Relaxed point defects in ZnAl2GeN4 (I-42m)

Each is one defect in a periodic cell, named by the atoms that it adds and removes. Nearby atoms may have rearranged, and its site needn't be the most stable one. Unless it was free, the lattice is the bulk crystal's, which may come from another functional.

One N vacancy (Al20Ge10N39Zn10, charge +1), loosely relaxed in r2SCAN:
79
Lattice="-4.4616 0 8.7248 -8.9233 4.4616 0 -6.6925 -6.6925 -4.3624" pbc="T T T"
N -7.874 -5.519 -3.22
N -9.968 -3.42 -3.213
Al -11.139 -4.485 -2.183
Al -6.794 -4.373 -2.248
Al -13.289 -2.333 -2.244
Al -8.937 -2.217 -2.184
Al -11.15 0.003 -2.172
N -10.102 -5.655 -1.142
N -12.184 -3.299 -1.129
N -7.757 -3.267 -1.131
N -10.112 -1.184 -1.139
N -5.648 -1.187 -1.146
N -12.22 1.165 -1.136
N -7.74 1.184 -1.145
Ge -15.535 -2.157 -0.054
Zn -8.932 -4.472 0.014
Ge -11.142 -2.235 0.01
Ge -6.694 -2.219 0.006
Zn -13.365 0.015 0.043
Zn -8.92 0.002 0.002
Zn -4.462 0 -0.002
Ge -11.153 2.228 0.01
Ge -6.681 2.222 -0.014
N -14.555 -3.261 1.131
N -5.644 -3.292 1.133
N -16.641 -1.176 1.13
N -12.211 -1.184 1.137
N -3.277 -1.185 1.149
N -5.645 1.183 1.147
N -7.741 3.279 1.147
N -10.106 -3.281 1.154
N -7.741 -1.188 1.152
N -10.104 1.181 1.153
Al -11.154 -4.472 2.179
Al -17.829 -2.237 2.158
Al -13.384 -2.234 2.188
Al -8.921 -2.237 2.188
Al -4.458 -2.229 2.188
Al -15.617 -0.004 2.187
Al -11.149 0.001 2.19
Al -6.693 -0.003 2.183
Al -2.228 -0.008 2.189
Al -8.92 2.226 2.191
N -9.962 -5.52 3.208
N -16.792 -3.411 3.214
N -12.331 -3.418 3.219
N -7.878 -3.424 3.227
N -9.972 -1.057 3.22
N -5.511 -1.052 3.214
N -14.427 -1.043 3.224
N -7.875 1.041 3.218
N -12.33 1.052 3.219
N -9.932 3.446 3.21
Ge -13.396 -4.462 4.346
Ge -8.927 -4.475 4.356
Zn -15.601 -2.239 4.35
Zn -11.159 -2.223 4.358
Zn -6.692 -2.233 4.363
Ge -13.379 0.007 4.367
Ge -8.923 -0.004 4.364
Ge -4.461 -0.01 4.365
Zn -11.13 2.249 4.359
Zn -6.696 2.213 4.377
N -9.969 -3.439 5.528
N -16.811 -1.051 5.53
N -7.88 -1.059 5.51
N -12.335 -1.049 5.513
N -14.436 1.043 5.513
N -9.968 1.048 5.504
N -5.507 1.036 5.512
N -12.331 3.407 5.505
Al -11.151 0.004 6.542
Al -6.697 -0.008 6.54
Al -13.384 2.229 6.541
Al -8.922 2.242 6.521
Al -8.924 -2.23 6.551
N -5.653 -1.195 7.578
N -7.746 1.183 7.567
Zn -13.383 4.452 8.704

One N vacancy (Al20Ge10N39Zn10, charge -1), loosely relaxed in r2SCAN:
79
Lattice="-4.4616 0 8.7248 -8.9233 4.4616 0 -6.6925 -6.6925 -4.3624" pbc="T T T"
N -9.968 -3.417 -3.207
N -7.8 -5.482 -3.143
Al -11.164 -4.448 -2.172
Al -6.574 -4.335 -2.156
Al -8.938 -2.218 -2.179
Al -11.175 0.007 -2.177
Al -13.501 -2.192 -2.037
N -12.173 1.232 -1.17
N -10.11 -5.636 -1.146
N -12.211 -3.273 -1.134
N -7.755 -3.238 -1.146
N -10.122 -1.176 -1.146
N -5.642 -1.176 -1.144
N -7.748 1.193 -1.129
Zn -13.562 -0.01 -0.244
Ge -15.424 -2.404 -0.102
Zn -8.874 -4.492 -0.003
Ge -11.172 -2.224 0.001
Ge -6.685 -2.227 0.004
Zn -8.932 -0.002 0
Zn -4.468 -0.008 0.032
Ge -11.15 2.248 -0.003
Ge -6.717 2.26 0.029
N -10.099 -3.274 1.136
N -5.631 -3.284 1.13
N -16.571 -1.246 1.065
N -12.283 -1.172 1.089
N -7.734 -1.175 1.148
N -10.118 1.175 1.13
N -3.271 -1.176 1.154
N -5.658 1.198 1.157
N -7.771 3.305 1.177
N -14.55 -3.4 1.284
Al -17.787 -2.244 2.13
Al -15.595 -0.039 2.134
Al -11.199 0 2.136
Al -11.135 -4.465 2.176
Al -13.403 -2.263 2.192
Al -8.918 -2.23 2.172
Al -4.455 -2.238 2.171
Al -6.695 0.007 2.187
Al -2.209 0.001 2.211
Al -8.953 2.23 2.192
N -9.929 -5.517 3.181
N -16.807 -3.427 3.238
N -12.317 -3.426 3.227
N -7.852 -3.43 3.181
N -14.443 -1.066 3.23
N -9.98 -1.019 3.172
N -5.502 -1.046 3.207
N -12.358 1.028 3.21
N -7.88 1.05 3.215
N -10.053 3.336 3.223
Ge -8.908 -4.459 4.346
Zn -11.167 -2.185 4.318
Zn -6.692 -2.233 4.343
Zn -11.129 -6.661 4.359
Ge -13.347 -4.468 4.403
Zn -15.639 -2.236 4.385
Ge -13.404 -0.003 4.36
Ge -8.934 0.009 4.353
Ge -4.45 -0.005 4.361
Zn -11.175 2.197 4.378
Zn -6.695 2.225 4.39
N -9.946 -3.319 5.404
N -16.838 -1.061 5.54
N -12.348 -1.038 5.512
N -7.861 -1.026 5.491
N -9.976 1.026 5.532
N -5.491 1.038 5.514
N -14.441 1.051 5.51
N -12.334 3.405 5.511
Al -8.911 -2.208 6.526
Al -13.387 2.237 6.549
Al -11.167 0 6.559
Al -6.68 0.006 6.551
Al -8.925 2.176 6.617
N -5.626 -1.163 7.588
N -7.713 1.144 7.646

One N vacancy (Al20Ge10N39Zn10, charge -3), loosely relaxed in r2SCAN:
79
Lattice="-4.4616 0 8.7248 -8.9233 4.4616 0 -6.6925 -6.6925 -4.3624" pbc="T T T"
Zn -15.576 -2.178 -4.299
N -7.894 -5.485 -3.189
N -9.995 -3.401 -3.216
Al -6.483 -4.518 -2.215
Al -11.199 -4.419 -2.174
Al -8.914 -2.257 -2.181
Al -11.163 -0.006 -2.167
Al -13.637 -2.061 -2.111
N -7.703 -3.31 -1.185
N -12.257 -3.214 -1.167
N -7.746 1.158 -1.166
N -10.14 -5.617 -1.148
N -10.089 -1.19 -1.147
N -5.638 -1.186 -1.146
N -12.152 1.219 -1.141
Ge -15.314 -2.243 -0.095
Zn -13.572 -0.095 -0.133
Zn -8.873 -4.497 -0.009
Zn -13.398 -4.427 0
Ge -6.673 -2.269 -0.014
Ge -11.18 -2.218 -0.01
Zn -8.928 0 0.009
Zn -4.459 -0.02 0.028
Ge -11.134 2.248 0.013
Ge -6.715 2.22 0.007
N -10.102 -3.281 1.125
N -16.626 -1.231 1.1
N -7.731 -1.193 1.132
N -7.754 3.241 1.131
N -5.636 -3.238 1.185
N -12.185 -1.177 1.161
N -3.273 -1.182 1.164
N -10.091 1.191 1.155
N -5.645 1.174 1.151
N -14.543 -3.4 1.277
Al -17.808 -2.235 2.143
Al -15.599 -0.041 2.121
Al -11.142 -4.458 2.181
Al -13.397 -2.244 2.162
Al -8.915 -2.245 2.167
Al -4.449 -2.228 2.195
Al -11.154 0.009 2.17
Al -6.697 -0.004 2.18
Al -2.221 0.011 2.218
Al -8.933 2.28 2.226
N -9.946 -5.51 3.185
N -16.814 -3.441 3.219
N -12.336 -3.423 3.223
N -7.861 -3.438 3.189
N -14.434 -1.06 3.215
N -9.95 -1.03 3.188
N -5.506 -1.04 3.227
N -12.347 1.029 3.227
N -7.873 1.042 3.218
N -10.048 3.386 3.246
Zn -11.165 -2.204 4.315
Zn -6.699 -2.249 4.346
Ge -13.399 -4.471 4.381
Ge -8.921 -4.475 4.376
Zn -15.64 -2.232 4.359
Ge -13.404 -0.012 4.361
Ge -8.913 -0.004 4.365
Ge -4.458 0.012 4.372
Zn -11.159 2.233 4.368
N -9.942 -3.297 5.41
N -12.348 -1.058 5.504
N -16.771 -1.047 5.505
N -7.848 -1.038 5.513
N -9.985 1.016 5.515
N -14.431 1.051 5.515
N -5.505 1.055 5.515
N -12.346 3.409 5.519
Al -8.903 -2.238 6.549
Al -11.16 -0.027 6.538
Al -6.676 0.01 6.558
Al -13.387 2.237 6.555
Al -8.935 2.184 6.577
N -5.615 -1.152 7.598
N -7.75 1.141 7.607

One N vacancy (Al20Ge10N39Zn10, charge -2, atomic moments summing to 0.5 μB), relaxed in r2SCAN:
79
Lattice="-4.4616 0 8.7248 -8.9233 4.4616 0 -6.6925 -6.6925 -4.3624" pbc="T T T"
Zn -15.576 -2.192 -4.33
N -7.852 -5.49 -3.175
N -9.98 -3.412 -3.216
Al -6.5 -4.464 -2.189
Al -11.186 -4.43 -2.174
Al -8.914 -2.252 -2.182
Al -11.161 -0.003 -2.175
Al -13.582 -2.091 -2.081
N -10.124 -5.626 -1.15
N -7.709 -3.298 -1.177
N -12.249 -3.233 -1.162
N -10.097 -1.192 -1.152
N -12.147 1.228 -1.157
N -7.741 1.172 -1.152
N -5.634 -1.187 -1.148
Zn -13.537 -0.056 -0.19
Ge -15.391 -2.33 -0.107
Zn -8.867 -4.498 -0.011
Zn -13.389 -4.446 0.008
Ge -6.668 -2.265 -0.014
Ge -11.179 -2.224 -0.013
Zn -8.921 -0.01 -0.003
Zn -4.459 -0.019 0.027
Ge -11.13 2.248 0.002
Ge -6.712 2.235 0.018
N -10.099 -3.28 1.122
N -16.595 -1.241 1.086
N -12.228 -1.179 1.128
N -7.722 -1.195 1.13
N -10.097 1.175 1.137
N -5.621 -3.273 1.155
N -3.267 -1.184 1.156
N -5.646 1.181 1.151
N -7.755 3.267 1.154
N -14.547 -3.395 1.273
Al -17.795 -2.242 2.137
Al -15.594 -0.041 2.128
Al -11.133 -4.465 2.176
Al -13.393 -2.259 2.179
Al -8.911 -2.242 2.161
Al -4.445 -2.238 2.18
Al -11.169 -0.001 2.152
Al -6.691 -0.005 2.177
Al -2.214 0.004 2.21
Al -8.938 2.247 2.202
N -9.933 -5.515 3.181
N -16.809 -3.439 3.226
N -12.322 -3.43 3.224
N -7.85 -3.433 3.18
N -14.432 -1.066 3.217
N -9.958 -1.031 3.177
N -5.499 -1.047 3.214
N -12.345 1.024 3.216
N -7.871 1.04 3.213
N -10.05 3.351 3.228
Zn -11.157 -2.204 4.317
Zn -6.69 -2.244 4.344
Ge -13.373 -4.474 4.388
Ge -8.905 -4.469 4.356
Zn -15.635 -2.237 4.366
Ge -13.396 -0.012 4.357
Ge -8.918 -0.004 4.355
Ge -4.451 0.002 4.363
Zn -11.163 2.209 4.372
N -9.935 -3.316 5.406
N -16.786 -1.051 5.509
N -12.342 -1.055 5.505
N -7.85 -1.036 5.501
N -14.427 1.047 5.509
N -9.974 1.015 5.52
N -5.495 1.046 5.509
N -12.335 3.406 5.511
Al -8.9 -2.232 6.537
Al -11.157 -0.019 6.546
Al -13.381 2.235 6.549
Al -6.673 0.005 6.552
Al -8.927 2.18 6.591
N -5.611 -1.156 7.59
N -7.731 1.14 7.62

One N vacancy (Al20Ge10N39Zn10, charge +2, atomic moments summing to 0.5 μB), loosely relaxed in r2SCAN:
79
Lattice="-4.4616 0 8.7248 -8.9233 4.4616 0 -6.6925 -6.6925 -4.3624" pbc="T T T"
N -7.875 -5.517 -3.227
N -9.97 -3.421 -3.217
Al -6.858 -4.285 -2.33
Al -13.205 -2.397 -2.329
Al -11.127 -4.499 -2.183
Al -8.952 -2.204 -2.188
Al -11.146 0.012 -2.173
N -7.744 1.176 -1.152
N -10.096 -5.659 -1.137
N -12.177 -3.308 -1.127
N -7.77 -3.258 -1.128
N -10.119 -1.177 -1.14
N -5.648 -1.185 -1.147
N -12.206 1.182 -1.14
Zn -8.944 -4.465 0.009
Ge -11.134 -2.236 0.008
Ge -6.697 -2.211 0.002
Zn -8.92 0 0.001
Zn -4.463 -0.01 0.002
Ge -11.137 2.24 0.008
Ge -6.682 2.2 -0.024
Ge -15.655 -2.277 0.071
Zn -13.277 0.104 0.12
N -5.651 -3.287 1.132
N -12.206 -1.19 1.137
N -7.74 -1.186 1.15
N -3.271 -1.184 1.15
N -5.642 1.18 1.146
N -7.74 3.274 1.136
N -14.546 -3.288 1.153
N -10.105 -3.28 1.154
N -16.666 -1.17 1.153
N -10.099 1.184 1.151
Al -11.155 -4.467 2.178
Al -17.86 -2.245 2.188
Al -13.376 -2.229 2.196
Al -8.918 -2.234 2.185
Al -4.459 -2.217 2.193
Al -15.615 0.006 2.196
Al -11.137 0.004 2.193
Al -6.692 -0.004 2.184
Al -2.236 0.003 2.18
Al -8.904 2.213 2.18
N -9.969 -5.512 3.218
N -16.794 -3.415 3.217
N -12.331 -3.415 3.221
N -7.877 -3.418 3.226
N -9.966 -1.055 3.22
N -14.429 -1.043 3.217
N -5.51 -1.048 3.217
N -12.333 1.049 3.21
N -7.871 1.043 3.22
N -9.934 3.439 3.2
Ge -13.404 -4.46 4.335
Zn -15.59 -2.239 4.338
Zn -11.159 -2.207 4.345
Ge -8.925 -4.466 4.35
Zn -6.691 -2.228 4.363
Ge -13.384 0.008 4.365
Ge -8.917 -0.004 4.364
Ge -4.462 -0.009 4.367
Zn -11.161 2.219 4.372
Zn -6.686 2.2 4.369
N -9.958 -3.429 5.526
N -12.339 -1.051 5.505
N -7.876 -1.054 5.509
N -16.805 -1.04 5.522
N -14.436 1.046 5.507
N -9.972 1.047 5.499
N -5.504 1.039 5.512
N -12.329 3.405 5.503
Al -11.156 -0.004 6.537
Al -6.69 -0.009 6.538
Al -13.387 2.226 6.538
Al -8.933 2.21 6.546
Al -8.917 -2.218 6.553
N -5.643 -1.188 7.577
N -7.745 1.171 7.574
Zn -4.46 -0.007 8.702

One N vacancy (Al40Ge20N79Zn20, charge +3), relaxed in r2SCAN:
159
Lattice="8.9233 4.4616 -8.7248 4.4616 -8.9233 -8.7248 -4.4616 8.9233 -8.7248" pbc="T T T"
N 7.931 3.468 -23
Zn 6.649 2.186 -21.785
Zn 6.647 6.705 -21.821
Ge 8.705 4.24 -21.572
N 7.883 1.055 -20.671
N 5.519 3.419 -20.669
N 5.5 7.877 -20.669
N 7.843 5.528 -20.646
Al 6.694 -0.005 -19.636
Al 4.457 2.232 -19.635
Al 8.913 2.173 -19.568
Al 6.635 4.453 -19.567
Al 4.452 6.7 -19.626
Al 6.686 8.916 -19.642
N 7.738 -1.183 -18.6
N 5.652 1.193 -18.603
N 10.122 1.166 -18.578
N 3.285 3.281 -18.587
N 7.741 3.279 -18.595
N 5.631 5.662 -18.577
N 5.63 10.094 -18.612
Ge 11.104 -2.226 -17.497
Zn 4.515 -0.016 -17.503
Ge 2.231 2.228 -17.475
Zn 8.912 -0.009 -17.444
Ge 6.693 2.23 -17.439
Zn 4.457 4.47 -17.431
Ge 2.233 6.701 -17.444
Ge 6.693 6.703 -17.438
Zn 4.455 8.918 -17.45
N 7.74 -3.284 -16.308
N 12.199 -3.275 -16.327
N 1.189 -1.186 -16.329
N 5.644 -1.189 -16.305
N 10.108 -1.188 -16.3
N 3.28 1.204 -16.296
N 7.74 1.182 -16.303
N 1.209 3.274 -16.293
N 5.648 3.283 -16.303
N 3.278 5.652 -16.298
N 7.741 5.651 -16.306
N 5.644 7.75 -16.302
N 3.284 10.12 -16.297
Al 2.519 -0.242 -15.526
Al -0.239 2.515 -15.526
Al 11.129 -4.432 -15.288
Al 4.514 -2.289 -15.273
Al 8.911 -2.235 -15.268
Al 6.699 -0.004 -15.27
Al 11.098 0.05 -15.269
Al 4.486 2.243 -15.26
Al 8.912 2.245 -15.266
Al 2.243 4.487 -15.258
Al 6.699 4.471 -15.269
Al 4.464 6.703 -15.268
Al 2.236 8.925 -15.272
Al 4.495 11.13 -15.288
N 5.53 -3.436 -14.22
N 9.971 -3.415 -14.232
N 3.445 -1.086 -14.219
N 7.874 -1.05 -14.234
N 5.506 1.043 -14.241
N 9.948 1.065 -14.221
N -1.084 3.441 -14.219
N 3.421 3.42 -14.237
N 7.87 3.423 -14.233
N 1.045 5.508 -14.236
N 5.513 5.519 -14.239
N 3.414 7.882 -14.233
N 1.054 9.977 -14.236
N 5.515 9.973 -14.231
Ge 4.473 -4.477 -13.08
Ge 8.914 -4.462 -13.089
Zn 2.251 -2.277 -13.094
Zn 6.702 -2.236 -13.082
Ge 4.492 -0.006 -13.089
Ge 8.907 0.005 -13.083
Zn 6.699 2.234 -13.094
Ge -0.006 4.491 -13.09
Ge 4.489 4.488 -13.083
Zn 2.232 6.702 -13.092
Zn 6.7 6.698 -13.086
Ge -0.005 8.924 -13.089
Ge 4.467 8.915 -13.09
Zn 2.411 2.411 -12.907
N 3.401 1.028 -11.96
N 1.029 3.4 -11.96
N 5.517 -5.515 -11.932
N 3.425 -3.42 -11.937
N 7.883 -3.416 -11.936
N 1.069 -1.083 -11.921
N 5.511 -1.049 -11.939
N 7.863 1.048 -11.94
N 5.504 3.406 -11.946
N -1.051 5.511 -11.941
N 3.406 5.505 -11.948
N 7.873 5.508 -11.94
N 1.049 7.881 -11.946
N 5.509 7.878 -11.939
N -1.043 9.973 -11.941
Al 4.463 -6.698 -10.918
Al 2.237 -4.466 -10.911
Al 6.699 -4.462 -10.909
Al 4.467 -2.232 -10.906
Al 2.241 0.002 -10.874
Al 6.693 0.001 -10.9
Al 0.002 2.239 -10.874
Al 4.481 2.229 -10.887
Al 8.913 2.233 -10.919
Al 2.23 4.48 -10.891
Al 6.694 4.455 -10.917
Al 0.004 6.696 -10.917
Al 4.451 6.695 -10.918
Al -2.233 8.925 -10.921
N 5.646 -7.741 -9.87
N 3.283 -5.651 -9.866
N 5.656 -3.276 -9.87
N 3.281 -1.189 -9.871
N 7.736 -1.179 -9.867
N 1.182 1.18 -9.875
N 5.644 1.179 -9.863
N -1.189 3.281 -9.876
N 3.268 3.269 -9.886
N 7.737 3.278 -9.87
N 1.177 5.649 -9.874
N 5.625 5.629 -9.888
N -1.183 7.744 -9.873
Zn 4.45 -4.411 -8.774
Ge -2.22 6.644 -8.774
Ge 2.232 -2.224 -8.715
Zn 0 0.003 -8.709
Zn 4.462 -0.002 -8.713
Ge 2.23 2.229 -8.719
Ge 6.694 2.231 -8.725
Zn 4.451 4.449 -8.728
Zn 0.005 4.455 -8.731
Ge 2.237 6.687 -8.729
N 3.279 -3.283 -7.574
N 1.184 -1.182 -7.577
N 5.646 -1.181 -7.574
N 3.279 1.185 -7.58
N 1.183 3.279 -7.584
N 5.655 3.284 -7.576
N -1.183 5.646 -7.581
Al 4.461 -2.22 -6.541
Al 2.229 0.006 -6.54
Al 0.003 2.232 -6.541
Al 4.462 2.233 -6.549
Al 2.241 4.446 -6.545
Al -2.225 4.453 -6.541
N 3.414 -1.043 -5.509
N 1.047 1.05 -5.508
N -1.043 3.416 -5.507
N 3.423 3.409 -5.509
Zn 2.223 -2.217 -4.36
Ge -0.001 0.005 -4.366
Zn 2.233 2.229 -4.368
N 1.042 -1.044 -3.214
Zn 0 -0.001 -0.036

O in place of one N atom (Al20Ge10N39OZn10, charge -1), relaxed in r2SCAN:
80
Lattice="-4.4616 0 8.7248 -8.9233 4.4616 0 -6.6925 -6.6925 -4.3624" pbc="T T T"
N -7.886 -5.496 -3.219
N -9.976 -3.422 -3.215
Al -6.678 -4.38 -2.32
Al -13.302 -2.224 -2.324
Al -11.153 -4.469 -2.172
Al -8.926 -2.24 -2.182
Al -11.15 0.001 -2.187
O -14.344 -0.966 -1.743
N -12.215 -3.257 -1.162
N -7.718 -3.294 -1.161
N -10.107 -5.642 -1.132
N -10.101 -1.186 -1.146
N -5.641 -1.183 -1.14
N -12.224 1.157 -1.13
N -7.752 1.16 -1.142
Zn -8.895 -4.49 0.026
Zn -13.402 -4.441 0.025
Ge -11.152 -2.23 0
Ge -6.686 -2.234 0
Zn -13.506 -0.125 0.009
Zn -8.939 0.005 0.021
Zn -4.455 -0.03 0.044
Ge -11.168 2.218 0.011
Ge -6.703 2.19 0.014
Zn -8.941 4.451 0.028
Ge -15.466 -2.084 0.191
N -10.106 -3.28 1.145
N -5.644 -3.264 1.15
N -12.184 -1.187 1.146
N -7.739 -1.181 1.141
N -7.73 3.261 1.139
N -3.251 -1.183 1.186
N -10.093 1.211 1.17
N -5.644 1.165 1.167
N -14.56 -3.407 1.28
N -16.782 -1.177 1.286
Al -11.15 -4.461 2.197
Al -17.893 -2.252 2.246
Al -13.395 -2.246 2.165
Al -8.923 -2.225 2.175
Al -4.454 -2.228 2.193
Al -15.626 -0.01 2.173
Al -11.152 0.018 2.177
Al -6.697 -0.007 2.197
Al -2.181 0.011 2.235
Al -8.914 2.28 2.237
N -16.82 -3.456 3.242
N -12.338 -3.415 3.225
N -7.864 -3.385 3.207
N -14.405 -1.033 3.199
N -9.96 -1.02 3.194
N -5.503 -1.043 3.226
N -12.322 1.063 3.23
N -7.869 1.05 3.228
N -10.004 -5.506 3.272
N -9.889 3.496 3.291
Zn -15.573 -2.25 4.296
Zn -11.167 -2.183 4.31
Ge -13.397 -4.47 4.356
Ge -8.905 -4.435 4.354
Zn -6.691 -2.225 4.363
Ge -13.381 0.009 4.36
Ge -8.921 0.004 4.367
Ge -4.454 0 4.38
Zn -11.104 2.284 4.369
N -9.954 -3.3 5.421
N -16.692 -1.037 5.408
N -12.347 -1.053 5.509
N -7.861 -1.036 5.515
N -9.988 1.021 5.517
N -5.502 1.048 5.522
N -14.429 1.052 5.511
N -12.35 3.4 5.53
Al -8.911 -2.222 6.543
Al -11.165 -0.017 6.545
Al -6.685 -0.002 6.557
Al -13.391 2.219 6.552
Al -8.945 2.168 6.59
N -5.651 -1.2 7.589
N -7.748 1.131 7.621

O in place of one N atom (Al20Ge10N39OZn10, atomic moments summing to 0.7 μB), loosely relaxed in r2SCAN:
80
Lattice="-4.4616 0 8.7248 -8.9233 4.4616 0 -6.6925 -6.6925 -4.3624" pbc="T T T"
N -7.866 -5.503 -3.208
N -9.969 -3.418 -3.212
Al -6.68 -4.404 -2.261
Al -13.328 -2.223 -2.263
Al -11.154 -4.463 -2.177
Al -8.921 -2.235 -2.181
Al -11.141 0.006 -2.19
O -14.414 -1.032 -1.458
N -12.213 -3.261 -1.155
N -7.721 -3.291 -1.153
N -10.107 -5.641 -1.14
N -10.103 -1.184 -1.148
N -5.639 -1.185 -1.143
N -12.194 1.187 -1.149
N -7.745 1.176 -1.141
Zn -13.387 -4.459 0.008
Zn -8.916 -4.469 0.008
Ge -11.153 -2.228 -0.003
Ge -6.686 -2.231 -0.002
Zn -13.358 0.024 0.026
Zn -8.927 0.002 0.006
Zn -4.458 -0.017 0.025
Ge -11.146 2.237 0.006
Ge -6.699 2.212 0.013
Zn -8.927 4.458 0.009
Ge -15.587 -2.209 0.117
N -10.109 -3.275 1.144
N -5.639 -3.285 1.139
N -12.206 -1.183 1.14
N -7.735 -1.185 1.141
N -14.56 -3.357 1.224
N -16.733 -1.176 1.223
N -3.26 -1.183 1.168
N -10.096 1.197 1.156
N -5.644 1.176 1.158
N -7.736 3.281 1.152
Al -11.154 -4.459 2.187
Al -17.878 -2.245 2.223
Al -13.39 -2.241 2.181
Al -8.922 -2.225 2.174
Al -4.455 -2.228 2.189
Al -15.617 -0.007 2.18
Al -11.149 0.008 2.18
Al -6.693 -0.004 2.187
Al -2.209 0.008 2.209
Al -8.917 2.25 2.209
N -9.987 -5.501 3.242
N -16.811 -3.434 3.234
N -12.335 -3.414 3.225
N -7.865 -3.397 3.205
N -14.419 -1.042 3.21
N -9.964 -1.035 3.204
N -5.503 -1.045 3.217
N -7.871 1.048 3.22
N -12.329 1.051 3.219
N -9.939 3.445 3.258
Ge -8.908 -4.442 4.347
Zn -15.594 -2.241 4.334
Zn -11.154 -2.206 4.339
Ge -13.385 -4.467 4.365
Zn -6.688 -2.225 4.359
Ge -13.379 0.003 4.361
Ge -8.921 0.005 4.364
Ge -4.456 0 4.369
Zn -11.14 2.241 4.373
N -9.95 -3.361 5.466
N -12.338 -1.05 5.511
N -16.749 -1.033 5.459
N -7.864 -1.037 5.506
N -9.977 1.033 5.517
N -5.503 1.048 5.513
N -14.425 1.052 5.504
N -12.341 3.407 5.517
Al -8.909 -2.216 6.538
Al -11.159 -0.008 6.549
Al -6.685 0.002 6.549
Al -13.386 2.226 6.546
Al -8.936 2.188 6.584
N -5.639 -1.184 7.582
N -7.738 1.154 7.609

O in place of one N atom (Al40Ge20N79OZn20, charge +1), relaxed in r2SCAN:
160
Lattice="8.9233 4.4616 -8.7248 4.4616 -8.9233 -8.7248 -4.4616 8.9233 -8.7248" pbc="T T T"
N 7.887 3.424 -22.972
Zn 6.68 2.221 -21.812
Ge 8.865 4.403 -21.763
Zn 6.672 6.703 -21.817
N 7.876 1.053 -20.668
N 5.511 3.416 -20.669
N 7.88 5.519 -20.678
N 5.508 7.877 -20.664
Al 6.691 0.002 -19.629
Al 4.461 2.231 -19.631
Al 8.922 2.221 -19.622
Al 6.681 4.46 -19.622
Al 4.459 6.692 -19.63
Al 6.69 8.924 -19.63
N 7.739 -1.181 -18.595
N 5.644 1.188 -18.593
N 10.112 1.186 -18.598
N 3.277 3.279 -18.593
N 7.744 3.282 -18.6
N 5.646 5.647 -18.597
N 5.645 10.11 -18.595
Ge 11.154 -2.23 -17.454
Zn 8.928 -0.001 -17.451
Ge 2.228 2.231 -17.458
Zn 4.462 8.92 -17.455
Ge 6.69 -2.227 -17.449
Zn 4.464 0.004 -17.45
Ge 6.696 2.231 -17.448
Zn 4.462 4.462 -17.446
Ge 6.692 6.692 -17.448
N 7.737 -3.276 -16.305
N 12.211 -3.285 -16.299
N 1.177 -1.174 -16.298
N 5.64 -1.18 -16.301
N 10.113 -1.188 -16.303
N 3.261 1.19 -16.289
N 7.744 1.184 -16.305
N 1.186 3.265 -16.29
N 5.645 3.278 -16.303
N 3.276 5.645 -16.304
N 7.739 5.645 -16.303
N 5.645 7.74 -16.305
N 3.279 10.107 -16.304
Al 11.141 -4.457 -15.278
Al 4.46 -2.231 -15.27
Al 8.92 -2.23 -15.272
Al 2.252 -0.025 -15.298
Al 6.697 0 -15.272
Al 4.469 2.232 -15.27
Al 8.927 2.23 -15.267
Al -0.026 2.254 -15.298
Al 2.23 4.471 -15.27
Al 6.695 4.461 -15.268
Al 4.461 6.693 -15.271
Al 2.231 8.921 -15.269
Al 6.692 8.92 -15.27
Al 4.466 11.139 -15.278
O 1.015 1.017 -14.269
N 5.505 -3.41 -14.234
N 9.971 -3.413 -14.236
N 3.4 -1.037 -14.229
N 7.876 -1.047 -14.235
N 5.508 1.046 -14.236
N 9.976 1.044 -14.232
N -1.037 3.402 -14.229
N 3.413 3.415 -14.238
N 7.878 3.413 -14.235
N 1.047 5.51 -14.233
N 5.509 5.509 -14.235
N 3.415 7.875 -14.234
N 1.048 9.973 -14.238
N 5.508 9.969 -14.234
Ge 4.462 -4.463 -13.089
Ge 8.92 -4.46 -13.089
Zn 2.237 -2.252 -13.093
Zn 6.693 -2.231 -13.089
Ge 4.471 -0.001 -13.09
Ge 8.922 0.001 -13.088
Zn 6.696 2.232 -13.09
Ge 0 4.472 -13.088
Ge 4.47 4.47 -13.083
Zn 2.231 6.697 -13.085
Zn 6.694 6.695 -13.085
Ge 0 8.926 -13.088
Ge 4.459 8.92 -13.086
Zn 2.308 2.308 -13.01
N 1.057 -1.043 -11.953
N 5.508 -5.509 -11.943
N 3.414 -3.415 -11.942
N 7.875 -3.415 -11.941
N 5.505 -1.046 -11.941
N 3.407 1.045 -11.949
N 7.875 1.047 -11.942
N 1.045 3.408 -11.947
N 5.508 3.413 -11.942
N -1.045 5.507 -11.939
N 3.414 5.509 -11.94
N 7.875 5.508 -11.941
N 1.047 7.879 -11.941
N 5.507 7.876 -11.939
N -1.047 9.974 -11.943
Al 4.461 -6.693 -10.912
Al 2.232 -4.463 -10.907
Al 6.691 -4.462 -10.908
Al 4.461 -2.233 -10.905
Al 2.236 0.003 -10.893
Al 6.694 0 -10.906
Al 0.002 2.235 -10.893
Al 4.469 2.234 -10.897
Al 8.923 2.231 -10.909
Al 2.232 4.471 -10.896
Al 6.694 4.461 -10.907
Al 0 6.698 -10.906
Al 4.461 6.694 -10.902
Al -2.23 8.925 -10.911
N 5.645 -7.739 -9.873
N 3.28 -5.647 -9.871
N 5.644 -3.281 -9.87
N 3.279 -1.182 -9.873
N 7.738 -1.184 -9.873
N 1.182 1.183 -9.872
N 5.644 1.181 -9.87
N -1.184 3.277 -9.874
N 3.274 3.276 -9.874
N 7.739 3.276 -9.872
N 1.178 5.647 -9.87
N 5.647 5.643 -9.869
N -1.184 7.745 -9.869
Zn 4.459 -4.458 -8.73
Ge 2.234 -2.23 -8.722
Ge 6.691 -2.23 -8.726
Zn 0.001 -0.001 -8.717
Zn 4.461 0.001 -8.717
Ge 2.229 2.232 -8.721
Ge 6.693 2.229 -8.726
Zn -0.006 4.464 -8.722
Zn 4.458 4.461 -8.724
Zn 8.921 4.458 -8.745
Ge -2.23 6.694 -8.73
N 3.28 -3.28 -7.576
N 1.187 -1.185 -7.578
N 5.646 -1.184 -7.578
N 3.276 1.186 -7.578
N 1.18 3.28 -7.58
N 5.646 3.277 -7.579
N -1.191 5.651 -7.577
Al 2.23 -4.461 -6.545
Al 4.461 -2.226 -6.544
Al 2.23 0.001 -6.542
Al -0.001 2.231 -6.543
Al 4.458 2.233 -6.544
Al 2.227 4.465 -6.545
N 3.415 -1.046 -5.508
N 1.046 1.047 -5.509
N -1.048 3.415 -5.51
N 3.413 3.419 -5.511
Zn 2.23 -2.228 -4.36
Ge 0 -0.001 -4.364
Zn 2.231 2.232 -4.368
N 1.047 -1.047 -3.216
